Relaxed surfaces of In2Ni (Fddd)

Miller indices refer to the conventional cell with roughly a = 5.3 Å, b = 9.3 Å, c = 17.9 Å. A slab's termination, or an adsorbate's site, needn't be the most stable one. Unless it was free, the lattice is the bulk crystal's, which may come from another functional.

A (111) slab (16 In and 8 Ni atoms), relaxed in r2SCAN:
24
Lattice="5.4313 0 0 1.2781 9.056 0 0 0 22.9087" pbc="T T F"
In 2.763 1.256 7.416
In 2.642 4.267 7.825
In 4.066 7.141 8.008
Ni 5.284 4.814 8.372
In 5.488 2.25 8.834
In 1.304 6.827 9.14
Ni 2.688 9.017 9.325
Ni 4.113 0.074 9.378
Ni 1.342 4.293 10.279
In 2.67 1.947 10.595
In 3.996 4.83 10.58
In 4.082 7.79 11.277
In 0.072 0.093 11.632
In 5.588 3.054 12.328
In 1.483 5.937 12.313
Ni 2.811 3.59 12.63
Ni 5.472 7.809 13.53
Ni 2.743 7.922 13.584
In 2.849 1.057 13.769
In 4.096 5.633 14.075
Ni 4.3 3.07 14.536
In 5.518 0.743 14.901
In 1.511 3.617 15.084
In 1.39 6.627 15.492

A (111) slab with H added as an adsorbate (1 H, 32 In and 16 Ni atoms), relaxed in r2SCAN with the first 24 atoms held:
49
Lattice="-4.1532 9.056 0 -10.8625 0 0 0 0 22.9087" pbc="T T F"
In -8.099 1.256 6.166
In -2.668 1.256 6.166
In -8.22 4.267 6.575
In -2.789 4.267 6.575
In -12.228 7.141 6.758
In -6.796 7.141 6.758
Ni -11.01 4.814 7.122
Ni -5.578 4.814 7.122
In -10.806 2.25 7.584
In -5.374 2.25 7.584
In -9.558 6.827 7.89
In -4.127 6.827 7.89
Ni -6.75 0.074 8.128
Ni -1.319 0.074 8.128
Ni -13.606 9.017 8.075
Ni -8.175 9.017 8.075
Ni -9.52 4.293 9.029
Ni -4.089 4.293 9.029
In -8.192 1.947 9.345
In -2.761 1.947 9.345
In -12.297 4.83 9.33
In -6.866 4.83 9.33
In -12.212 7.79 10.027
In -6.781 7.79 10.027
In -10.805 0.081 10.396
In -5.348 0.07 10.392
In -10.715 3.048 11.076
In -5.288 3.016 11.061
In -9.372 5.93 11.083
In -3.978 5.941 11.078
Ni -8.071 3.574 11.374
Ni -2.643 3.626 11.375
Ni -10.798 7.8 12.285
Ni -13.573 7.925 12.341
In -2.596 1.137 12.448
Ni -5.445 7.784 12.374
Ni -8.064 7.909 12.441
In -8.019 1.042 12.51
In -6.753 5.516 12.775
In -12.202 5.635 12.809
Ni -6.561 3.022 13.296
Ni -11.989 3.084 13.29
H -6.73 7.869 13.342
In -10.79 0.761 13.646
In -5.349 0.733 13.666
In -9.351 3.606 13.848
In -3.947 3.62 13.846
In -9.519 6.598 14.275
In -3.973 6.623 14.283

A (111) slab with H added as an adsorbate (1 H, 32 In and 16 Ni atoms), relaxed in r2SCAN with the first 24 atoms held:
49
Lattice="-4.1532 9.056 0 -10.8625 0 0 0 0 22.9087" pbc="T T F"
In -8.099 1.256 6.166
In -2.668 1.256 6.166
In -8.22 4.267 6.575
In -2.789 4.267 6.575
In -12.228 7.141 6.758
In -6.796 7.141 6.758
Ni -11.01 4.814 7.122
Ni -5.578 4.814 7.122
In -10.806 2.25 7.584
In -5.374 2.25 7.584
In -9.558 6.827 7.89
In -4.127 6.827 7.89
Ni -6.75 0.074 8.128
Ni -1.319 0.074 8.128
Ni -13.606 9.017 8.075
Ni -8.175 9.017 8.075
Ni -9.52 4.293 9.029
Ni -4.089 4.293 9.029
In -8.192 1.947 9.345
In -2.761 1.947 9.345
In -12.297 4.83 9.33
In -6.866 4.83 9.33
In -12.212 7.79 10.027
In -6.781 7.79 10.027
In -10.795 0.083 10.383
In -5.354 0.103 10.375
In -10.694 3.065 11.09
In -3.949 5.931 11.078
In -9.375 5.951 11.071
In -5.309 3.083 11.157
Ni -8.07 3.61 11.348
Ni -2.6 3.591 11.402
Ni -10.816 7.827 12.285
Ni -5.398 7.816 12.293
Ni -13.553 7.926 12.334
Ni -8.098 7.949 12.337
In -8.009 1.071 12.402
In -2.552 1.092 12.537
In -12.2 5.649 12.832
In -6.767 5.631 12.835
Ni -11.913 3.089 13.316
Ni -6.637 3.053 13.432
In -5.35 0.756 13.626
In -10.739 0.749 13.654
In -9.268 3.643 13.901
In -3.901 3.649 13.869
In -9.466 6.637 14.226
In -4.037 6.645 14.254
H -7.437 3.038 14.76

A (111) slab with S added as an adsorbate (32 In, 16 Ni and 1 S atoms), relaxed in r2SCAN with the first 24 atoms held:
49
Lattice="-4.1532 9.056 0 -10.8625 0 0 0 0 22.9087" pbc="T T F"
In -8.099 1.256 6.166
In -2.668 1.256 6.166
In -8.22 4.267 6.575
In -2.789 4.267 6.575
In -12.228 7.141 6.758
In -6.796 7.141 6.758
Ni -11.01 4.814 7.122
Ni -5.578 4.814 7.122
In -10.806 2.25 7.584
In -5.374 2.25 7.584
In -9.558 6.827 7.89
In -4.127 6.827 7.89
Ni -6.75 0.074 8.128
Ni -1.319 0.074 8.128
Ni -13.606 9.017 8.075
Ni -8.175 9.017 8.075
Ni -9.52 4.293 9.029
Ni -4.089 4.293 9.029
In -8.192 1.947 9.345
In -2.761 1.947 9.345
In -12.297 4.83 9.33
In -6.866 4.83 9.33
In -12.212 7.79 10.027
In -6.781 7.79 10.027
In -10.786 0.096 10.381
In -5.358 0.13 10.379
In -10.699 3.057 11.066
In -3.949 5.936 11.068
In -9.365 5.955 11.053
In -5.284 3.122 11.259
Ni -8.037 3.599 11.372
Ni -2.659 3.589 11.407
Ni -10.806 7.823 12.286
Ni -5.393 7.826 12.276
Ni -13.555 7.925 12.331
Ni -8.101 7.922 12.32
In -7.994 1.053 12.432
In -2.609 1.077 12.484
In -12.159 5.647 12.764
In -6.779 5.652 12.836
Ni -11.947 3.043 13.281
Ni -6.767 3.105 13.425
In -10.789 0.712 13.658
In -5.336 0.452 13.784
In -9.374 3.544 13.849
In -3.491 3.718 14.108
In -4.04 6.62 14.192
In -9.487 6.499 14.262
S -5.546 2.525 15.121

A (111) slab with S added as an adsorbate (32 In, 16 Ni and 1 S atoms), relaxed in r2SCAN with the first 24 atoms held:
49
Lattice="-4.1532 9.056 0 -10.8625 0 0 0 0 22.9087" pbc="T T F"
In -8.099 1.256 6.166
In -2.668 1.256 6.166
In -8.22 4.267 6.575
In -2.789 4.267 6.575
In -12.228 7.141 6.758
In -6.796 7.141 6.758
Ni -11.01 4.814 7.122
Ni -5.578 4.814 7.122
In -10.806 2.25 7.584
In -5.374 2.25 7.584
In -9.558 6.827 7.89
In -4.127 6.827 7.89
Ni -6.75 0.074 8.128
Ni -1.319 0.074 8.128
Ni -13.606 9.017 8.075
Ni -8.175 9.017 8.075
Ni -9.52 4.293 9.029
Ni -4.089 4.293 9.029
In -8.192 1.947 9.345
In -2.761 1.947 9.345
In -12.297 4.83 9.33
In -6.866 4.83 9.33
In -12.212 7.79 10.027
In -6.781 7.79 10.027
In -10.774 0.065 10.372
In -5.374 0.141 10.385
In -9.465 5.96 11.05
In -10.682 3.057 11.072
In -3.928 5.921 11.103
In -5.235 3.117 11.255
Ni -8.027 3.611 11.367
Ni -2.593 3.59 11.375
Ni -10.85 7.844 12.287
Ni -5.405 7.822 12.262
Ni -8.159 7.955 12.309
In -2.565 1.073 12.407
Ni -13.538 7.933 12.386
In -7.954 1.131 12.516
In -6.858 5.702 12.702
In -12.222 5.649 12.919
Ni -11.855 3.08 13.312
Ni -6.617 3.251 13.49
In -10.75 0.77 13.61
In -5.304 0.817 13.661
In -9.316 3.703 13.858
In -9.5 6.702 14.25
In -4.191 6.669 14.226
In -3.278 3.347 14.282
S -5.434 4.366 15.004

A (111) slab (32 In and 16 Ni atoms), relaxed in r2SCAN with the first 24 atoms held:
48
Lattice="-4.1532 9.056 0 -10.8625 0 0 0 0 22.9087" pbc="T T F"
In -8.099 1.256 6.166
In -2.668 1.256 6.166
In -8.22 4.267 6.575
In -2.789 4.267 6.575
In -12.228 7.141 6.758
In -6.796 7.141 6.758
Ni -11.01 4.814 7.122
Ni -5.578 4.814 7.122
In -10.806 2.25 7.584
In -5.374 2.25 7.584
In -9.558 6.827 7.89
In -4.127 6.827 7.89
Ni -6.75 0.074 8.128
Ni -1.319 0.074 8.128
Ni -13.606 9.017 8.075
Ni -8.175 9.017 8.075
Ni -9.52 4.293 9.029
Ni -4.089 4.293 9.029
In -8.192 1.947 9.345
In -2.761 1.947 9.345
In -12.297 4.83 9.33
In -6.866 4.83 9.33
In -12.212 7.79 10.027
In -6.781 7.79 10.027
In -10.789 0.086 10.386
In -5.359 0.085 10.387
In -10.707 3.057 11.082
In -5.274 3.057 11.079
In -9.377 5.937 11.074
In -3.944 5.937 11.074
Ni -8.051 3.594 11.384
Ni -2.619 3.592 11.385
Ni -10.823 7.808 12.289
Ni -5.389 7.816 12.289
Ni -13.543 7.921 12.344
Ni -8.112 7.925 12.34
In -8.006 1.061 12.505
In -2.576 1.065 12.518
In -6.768 5.638 12.849
In -12.198 5.634 12.854
Ni -11.985 3.076 13.292
Ni -6.558 3.072 13.285
In -10.77 0.753 13.648
In -5.343 0.75 13.652
In -9.345 3.626 13.844
In -3.922 3.633 13.832
In -9.464 6.641 14.251
In -4.038 6.641 14.251

A (011) slab (24 In and 12 Ni atoms), relaxed in r2SCAN:
36
Lattice="5.2693 0 0 0 9.9629 0 0 0 25.4218" pbc="T T F"
In 1.837 2.656 7.162
In 0.797 7.637 7.162
In 4.472 4.752 7.639
In 3.432 9.734 7.639
Ni 4.465 2.173 7.806
Ni 3.439 7.155 7.806
In 0.728 0.615 9.244
In 1.907 5.597 9.244
Ni 0.587 3.357 9.617
Ni 2.048 8.338 9.617
In 3.2 2.735 9.981
In 4.704 7.716 9.981
In 3.312 0.037 11.357
In 4.592 5.019 11.357
Ni 1.945 4.378 11.708
Ni 0.689 9.36 11.708
In 0.628 2.069 11.95
In 2.007 7.051 11.95
In 3.263 2.912 13.472
In 4.641 7.894 13.472
Ni 4.58 0.603 13.714
Ni 3.324 5.585 13.714
In 0.678 4.944 14.065
In 1.957 9.926 14.065
In 0.565 2.247 15.441
In 2.07 7.228 15.441
Ni 3.222 1.625 15.804
Ni 4.682 6.606 15.804
In 3.363 4.366 16.178
In 4.541 9.348 16.178
Ni 1.83 2.808 17.616
Ni 0.804 7.79 17.616
In 1.837 0.229 17.783
In 0.797 5.211 17.783
In 4.472 2.326 18.26
In 3.432 7.307 18.26

A (011) slab with H added as an adsorbate (1 H, 48 In and 24 Ni atoms), relaxed in r2SCAN with the first 36 atoms held:
73
Lattice="-10.5387 0 0 -5.2693 -9.9629 0 0 0 25.4218" pbc="T T F"
In -13.971 -7.307 5.912
In -8.701 -7.307 5.912
In -9.741 -2.326 5.912
In -4.472 -2.326 5.912
In -11.336 -5.211 6.389
In -6.067 -5.211 6.389
In -7.107 -0.229 6.389
In -1.837 -0.229 6.389
Ni -11.343 -7.79 6.556
Ni -6.074 -7.79 6.556
Ni -7.1 -2.808 6.556
Ni -1.83 -2.808 6.556
In -15.08 -9.348 7.994
In -9.811 -9.348 7.994
In -8.632 -4.366 7.994
In -3.363 -4.366 7.994
Ni -9.952 -6.606 8.367
Ni -4.682 -6.606 8.367
Ni -8.491 -1.625 8.367
Ni -3.222 -1.625 8.367
In -12.608 -7.228 8.731
In -7.339 -7.228 8.731
In -11.104 -2.247 8.731
In -5.834 -2.247 8.731
In -12.496 -9.926 10.107
In -7.226 -9.926 10.107
In -11.216 -4.944 10.107
In -5.947 -4.944 10.107
Ni -8.593 -5.585 10.458
Ni -3.324 -5.585 10.458
Ni -9.849 -0.603 10.458
Ni -4.58 -0.603 10.458
In -9.911 -7.894 10.7
In -4.641 -7.894 10.7
In -8.532 -2.912 10.7
In -3.263 -2.912 10.7
In -7.281 -7.055 12.217
In -12.53 -7.044 12.228
In -11.17 -2.068 12.233
In -5.894 -2.054 12.233
Ni -5.954 -9.365 12.465
Ni -11.21 -9.339 12.496
Ni -12.489 -4.381 12.469
Ni -7.217 -4.377 12.457
In -9.869 -5.034 12.824
In -4.593 -5.015 12.821
In -8.571 -0.037 12.816
In -3.316 -0.015 12.831
In -4.687 -7.721 14.178
In -8.477 -2.746 14.195
In -3.203 -2.741 14.199
In -9.945 -7.688 14.304
Ni -7.293 -8.342 14.543
Ni -5.862 -3.345 14.549
Ni -12.588 -8.328 14.554
Ni -11.138 -3.36 14.558
In -7.177 -5.602 14.897
In -6.012 -0.605 14.948
In -0.726 -0.62 14.949
In -12.454 -5.611 14.955
Ni -14.022 -7.159 16.398
Ni -9.729 -2.194 16.38
Ni -4.477 -2.177 16.371
In -8.701 -9.751 16.505
Ni -8.591 -7.151 16.532
In -9.744 -4.777 16.532
In -13.969 -9.742 16.552
In -4.476 -4.737 16.552
In -6.028 -7.577 16.987
In -7.115 -2.675 17.018
In -1.836 -2.668 17.022
In -11.379 -7.644 17.089
H -7.854 -6.94 17.866

A (011) slab with H added as an adsorbate (1 H, 48 In and 24 Ni atoms), relaxed in r2SCAN with the first 36 atoms held:
73
Lattice="-10.5387 0 0 -5.2693 -9.9629 0 0 0 25.4218" pbc="T T F"
In -13.971 -7.307 5.912
In -8.701 -7.307 5.912
In -9.741 -2.326 5.912
In -4.472 -2.326 5.912
In -11.336 -5.211 6.389
In -6.067 -5.211 6.389
In -7.107 -0.229 6.389
In -1.837 -0.229 6.389
Ni -11.343 -7.79 6.556
Ni -6.074 -7.79 6.556
Ni -7.1 -2.808 6.556
Ni -1.83 -2.808 6.556
In -15.08 -9.348 7.994
In -9.811 -9.348 7.994
In -8.632 -4.366 7.994
In -3.363 -4.366 7.994
Ni -9.952 -6.606 8.367
Ni -4.682 -6.606 8.367
Ni -8.491 -1.625 8.367
Ni -3.222 -1.625 8.367
In -12.608 -7.228 8.731
In -7.339 -7.228 8.731
In -11.104 -2.247 8.731
In -5.834 -2.247 8.731
In -12.496 -9.926 10.107
In -7.226 -9.926 10.107
In -11.216 -4.944 10.107
In -5.947 -4.944 10.107
Ni -8.593 -5.585 10.458
Ni -3.324 -5.585 10.458
Ni -9.849 -0.603 10.458
Ni -4.58 -0.603 10.458
In -9.911 -7.894 10.7
In -4.641 -7.894 10.7
In -8.532 -2.912 10.7
In -3.263 -2.912 10.7
In -12.537 -7.042 12.238
In -11.182 -2.088 12.178
In -5.899 -2.067 12.227
In -7.278 -7.054 12.255
Ni -5.945 -9.359 12.449
Ni -11.226 -9.347 12.469
Ni -12.501 -4.374 12.471
Ni -7.223 -4.384 12.476
In -9.873 -5.025 12.832
In -4.6 -5.006 12.827
In -8.573 -0.011 12.824
In -3.321 -0.026 12.825
In -4.724 -7.692 14.24
In -8.476 -2.75 14.212
In -3.23 -2.694 14.219
In -9.98 -7.732 14.274
Ni -11.152 -3.331 14.544
Ni -7.326 -8.357 14.605
Ni -12.59 -8.311 14.577
Ni -5.883 -3.36 14.565
In -0.59 -0.653 14.811
In -12.477 -5.568 14.93
In -6.038 -0.62 14.916
In -7.23 -5.608 14.962
H -7.242 -9.465 15.693
Ni -14.013 -7.113 16.406
Ni -9.737 -2.143 16.39
Ni -4.5 -2.145 16.412
Ni -8.78 -7.114 16.473
In -13.993 -9.692 16.563
In -9.791 -4.706 16.579
In -4.502 -4.714 16.553
In -9.034 -9.66 16.883
In -7.12 -2.614 17.046
In -1.847 -2.574 16.997
In -11.434 -7.501 17.086
In -6.127 -7.499 17.138

A (011) slab with S added as an adsorbate (48 In, 24 Ni and 1 S atoms), relaxed in r2SCAN with the first 36 atoms held:
73
Lattice="-10.5387 0 0 -5.2693 -9.9629 0 0 0 25.4218" pbc="T T F"
In -13.971 -7.307 5.912
In -8.701 -7.307 5.912
In -9.741 -2.326 5.912
In -4.472 -2.326 5.912
In -11.336 -5.211 6.389
In -6.067 -5.211 6.389
In -7.107 -0.229 6.389
In -1.837 -0.229 6.389
Ni -11.343 -7.79 6.556
Ni -6.074 -7.79 6.556
Ni -7.1 -2.808 6.556
Ni -1.83 -2.808 6.556
In -15.08 -9.348 7.994
In -9.811 -9.348 7.994
In -8.632 -4.366 7.994
In -3.363 -4.366 7.994
Ni -9.952 -6.606 8.367
Ni -4.682 -6.606 8.367
Ni -8.491 -1.625 8.367
Ni -3.222 -1.625 8.367
In -12.608 -7.228 8.731
In -7.339 -7.228 8.731
In -11.104 -2.247 8.731
In -5.834 -2.247 8.731
In -12.496 -9.926 10.107
In -7.226 -9.926 10.107
In -11.216 -4.944 10.107
In -5.947 -4.944 10.107
Ni -8.593 -5.585 10.458
Ni -3.324 -5.585 10.458
Ni -9.849 -0.603 10.458
Ni -4.58 -0.603 10.458
In -9.911 -7.894 10.7
In -4.641 -7.894 10.7
In -8.532 -2.912 10.7
In -3.263 -2.912 10.7
In -12.556 -7.05 12.224
In -7.257 -7.044 12.225
In -5.895 -2.093 12.222
In -11.158 -2.043 12.243
Ni -11.223 -9.365 12.473
Ni -5.943 -9.34 12.489
Ni -12.473 -4.376 12.458
Ni -7.216 -4.389 12.478
In -9.857 -4.994 12.817
In -4.575 -5.05 12.824
In -8.591 -0.006 12.827
In -3.291 -0.031 12.804
In -9.96 -7.714 14.158
In -8.429 -2.749 14.218
In -3.173 -2.739 14.172
In -4.729 -7.734 14.416
Ni -12.567 -8.33 14.546
Ni -7.319 -8.33 14.547
Ni -5.821 -3.419 14.577
Ni -11.095 -3.328 14.556
In -12.417 -5.58 14.923
In -5.96 -0.643 14.893
In -7.117 -5.661 14.957
In -0.72 -0.59 14.986
Ni -8.814 -7.134 16.371
Ni -9.71 -2.178 16.385
Ni -4.428 -2.153 16.362
In -13.862 -9.8 16.493
In -8.662 -9.744 16.471
Ni -13.747 -7.223 16.477
In -9.724 -4.732 16.549
In -4.419 -4.672 16.569
In -11.265 -7.687 17.015
In -7.067 -2.656 17.045
In -1.806 -2.654 17.025
In -6.749 -7.354 17.692
S -4.4 -6.606 18.204

A (011) slab with S added as an adsorbate (48 In, 24 Ni and 1 S atoms), relaxed in r2SCAN with the first 36 atoms held:
73
Lattice="-10.5387 0 0 -5.2693 -9.9629 0 0 0 25.4218" pbc="T T F"
In -13.971 -7.307 5.912
In -8.701 -7.307 5.912
In -9.741 -2.326 5.912
In -4.472 -2.326 5.912
In -11.336 -5.211 6.389
In -6.067 -5.211 6.389
In -7.107 -0.229 6.389
In -1.837 -0.229 6.389
Ni -11.343 -7.79 6.556
Ni -6.074 -7.79 6.556
Ni -7.1 -2.808 6.556
Ni -1.83 -2.808 6.556
In -15.08 -9.348 7.994
In -9.811 -9.348 7.994
In -8.632 -4.366 7.994
In -3.363 -4.366 7.994
Ni -9.952 -6.606 8.367
Ni -4.682 -6.606 8.367
Ni -8.491 -1.625 8.367
Ni -3.222 -1.625 8.367
In -12.608 -7.228 8.731
In -7.339 -7.228 8.731
In -11.104 -2.247 8.731
In -5.834 -2.247 8.731
In -12.496 -9.926 10.107
In -7.226 -9.926 10.107
In -11.216 -4.944 10.107
In -5.947 -4.944 10.107
Ni -8.593 -5.585 10.458
Ni -3.324 -5.585 10.458
Ni -9.849 -0.603 10.458
Ni -4.58 -0.603 10.458
In -9.911 -7.894 10.7
In -4.641 -7.894 10.7
In -8.532 -2.912 10.7
In -3.263 -2.912 10.7
In -7.273 -7.057 12.211
In -12.546 -7.024 12.247
In -11.184 -2.061 12.249
In -5.888 -2.074 12.233
Ni -11.227 -9.363 12.459
Ni -5.96 -9.369 12.473
Ni -12.501 -4.357 12.478
Ni -7.221 -4.383 12.467
In -9.889 -5.023 12.82
In -4.584 -4.991 12.83
In -8.582 -0.016 12.806
In -3.315 -0.047 12.824
In -9.992 -7.713 14.188
In -4.722 -7.725 14.197
In -8.498 -2.744 14.15
In -3.202 -2.728 14.37
Ni -7.319 -8.329 14.55
Ni -12.609 -8.313 14.555
Ni -11.147 -3.354 14.578
Ni -5.862 -3.362 14.575
In -7.179 -5.602 14.915
In -6.048 -0.594 14.91
In -12.473 -5.572 14.971
In -0.793 -0.64 14.98
Ni -13.995 -7.167 16.378
Ni -8.703 -7.157 16.361
Ni -9.668 -2.148 16.367
In -13.984 -9.712 16.538
In -8.771 -9.719 16.491
In -9.712 -4.775 16.506
Ni -4.658 -2.108 16.491
In -4.511 -4.801 16.593
In -6.092 -7.665 17.036
In -11.356 -7.602 17.031
In -7.195 -2.659 16.965
In -11.885 -2.644 17.386
S -3.643 -2.969 18.252

A (011) slab (48 In and 24 Ni atoms), relaxed in r2SCAN with the first 36 atoms held:
72
Lattice="-10.5387 0 0 -5.2693 -9.9629 0 0 0 25.4218" pbc="T T F"
In -13.971 -7.307 5.912
In -8.701 -7.307 5.912
In -9.741 -2.326 5.912
In -4.472 -2.326 5.912
In -11.336 -5.211 6.389
In -6.067 -5.211 6.389
In -7.107 -0.229 6.389
In -1.837 -0.229 6.389
Ni -11.343 -7.79 6.556
Ni -6.074 -7.79 6.556
Ni -7.1 -2.808 6.556
Ni -1.83 -2.808 6.556
In -15.08 -9.348 7.994
In -9.811 -9.348 7.994
In -8.632 -4.366 7.994
In -3.363 -4.366 7.994
Ni -9.952 -6.606 8.367
Ni -4.682 -6.606 8.367
Ni -8.491 -1.625 8.367
Ni -3.222 -1.625 8.367
In -12.608 -7.228 8.731
In -7.339 -7.228 8.731
In -11.104 -2.247 8.731
In -5.834 -2.247 8.731
In -12.496 -9.926 10.107
In -7.226 -9.926 10.107
In -11.216 -4.944 10.107
In -5.947 -4.944 10.107
Ni -8.593 -5.585 10.458
Ni -3.324 -5.585 10.458
Ni -9.849 -0.603 10.458
Ni -4.58 -0.603 10.458
In -9.911 -7.894 10.7
In -4.641 -7.894 10.7
In -8.532 -2.912 10.7
In -3.263 -2.912 10.7
In -12.547 -7.045 12.235
In -7.276 -7.046 12.234
In -11.169 -2.062 12.234
In -5.899 -2.064 12.233
Ni -11.226 -9.357 12.471
Ni -5.957 -9.356 12.472
Ni -12.489 -4.375 12.47
Ni -7.22 -4.375 12.47
In -9.866 -5.015 12.822
In -4.596 -5.016 12.822
In -8.581 -0.033 12.823
In -3.312 -0.033 12.823
In -9.978 -7.719 14.211
In -4.707 -7.718 14.211
In -8.471 -2.736 14.208
In -3.202 -2.736 14.208
Ni -12.59 -8.334 14.566
Ni -7.324 -8.332 14.567
Ni -5.859 -3.351 14.563
Ni -11.127 -3.346 14.565
In -12.443 -5.591 14.944
In -7.178 -5.593 14.943
In -6.001 -0.613 14.946
In -0.735 -0.61 14.949
Ni -13.975 -7.152 16.384
Ni -8.712 -7.153 16.385
Ni -9.733 -2.172 16.385
Ni -4.464 -2.173 16.385
In -13.97 -9.733 16.556
In -8.701 -9.732 16.558
In -9.742 -4.75 16.553
In -4.474 -4.751 16.55
In -11.34 -7.627 17.035
In -6.071 -7.622 17.029
In -7.103 -2.656 17.03
In -1.835 -2.654 17.03
